Relaxed structures: Al0.1875Ga0.8125As/GaAs0.8125P0.1875 on GaAs(001)

Each layer is strained to the substrate's lattice, and an alloy is one quasirandom cell.

A superlattice of the two layers (Al4As44Ga44P4), relaxed in r2SCAN:
96
Lattice="7.9917 0 0 0 7.9917 0 0 0 33.6861" pbc="T T T"
Ga 0 3.999 0.71
Ga 3.996 4.04 0.692
Ga 3.996 7.948 0.694
Al 0 7.987 0.715
As 2.004 4.005 2.113
As 5.988 4.005 2.113
As 2.003 7.981 2.113
As 5.989 7.982 2.113
Ga 2.009 1.998 3.516
Ga 5.983 1.998 3.516
Ga 1.999 5.993 3.535
Ga 5.992 5.993 3.535
As 0 1.998 4.926
As 3.996 1.999 4.943
As 0 5.994 4.948
As 3.996 5.993 4.949
Al 0 0.005 6.345
Al 0 3.991 6.345
Ga 3.996 0.001 6.36
Ga 3.996 3.994 6.36
As 1.994 0.002 7.765
As 5.998 0.002 7.765
As 1.995 3.994 7.764
As 5.997 3.994 7.764
Ga 2.001 1.999 9.181
Ga 5.991 1.999 9.181
Ga 2 5.993 9.179
Ga 5.991 5.993 9.179
As 0 1.996 10.592
As 3.996 1.997 10.595
As 0 5.997 10.591
As 3.996 5.995 10.596
Al 0 0 12.004
Ga 3.996 0.001 12.011
Ga 0 3.996 11.999
Ga 3.996 3.995 12.006
As 1.994 0.002 13.419
As 5.997 0.002 13.419
As 1.996 3.994 13.418
As 5.996 3.994 13.418
Ga 1.994 1.999 14.837
Ga 5.997 1.999 14.837
Ga 1.999 5.994 14.829
Ga 5.993 5.994 14.829
As 3.996 2 16.242
As 0 5.994 16.238
As 3.996 5.993 16.24
As 0 1.998 16.26
Ga 3.996 0 17.652
Ga 0 4.008 17.663
Ga 3.996 3.996 17.654
Ga 0 7.98 17.663
As 2.003 4.006 19.07
As 5.989 4.006 19.07
As 2.003 7.982 19.069
As 5.989 7.982 19.069
Ga 1.996 1.998 20.461
Ga 5.996 1.998 20.461
Ga 2.04 5.994 20.5
Ga 5.952 5.994 20.5
As 0 1.998 21.878
As 3.996 1.998 21.857
As 0 5.994 21.876
P 3.996 5.994 21.856
Ga 3.996 4.042 23.218
Ga 3.996 7.946 23.218
Ga 0 3.999 23.287
Ga 0 7.989 23.287
As 2.023 4.003 24.663
As 5.968 4.003 24.663
As 2.023 7.985 24.663
As 5.968 7.985 24.663
Ga 2.055 1.998 26.069
Ga 5.936 1.998 26.07
Ga 2.049 5.994 26.078
Ga 5.943 5.994 26.078
As 0 1.998 27.433
P 3.996 1.998 27.437
As 0 5.994 27.43
P 3.996 5.994 27.437
Ga 3.996 0 28.757
Ga 0 4.003 28.837
Ga 3.996 3.995 28.755
Ga 0 7.984 28.837
As 2.024 4.005 30.205
As 5.968 4.005 30.205
As 2.023 7.983 30.206
As 5.969 7.983 30.207
Ga 2.01 1.999 31.594
Ga 5.981 1.999 31.594
Ga 2.058 5.992 31.636
Ga 5.934 5.992 31.636
As 0 1.995 32.992
As 3.996 1.998 33.015
As 0 5.995 32.989
P 3.996 5.994 33.016
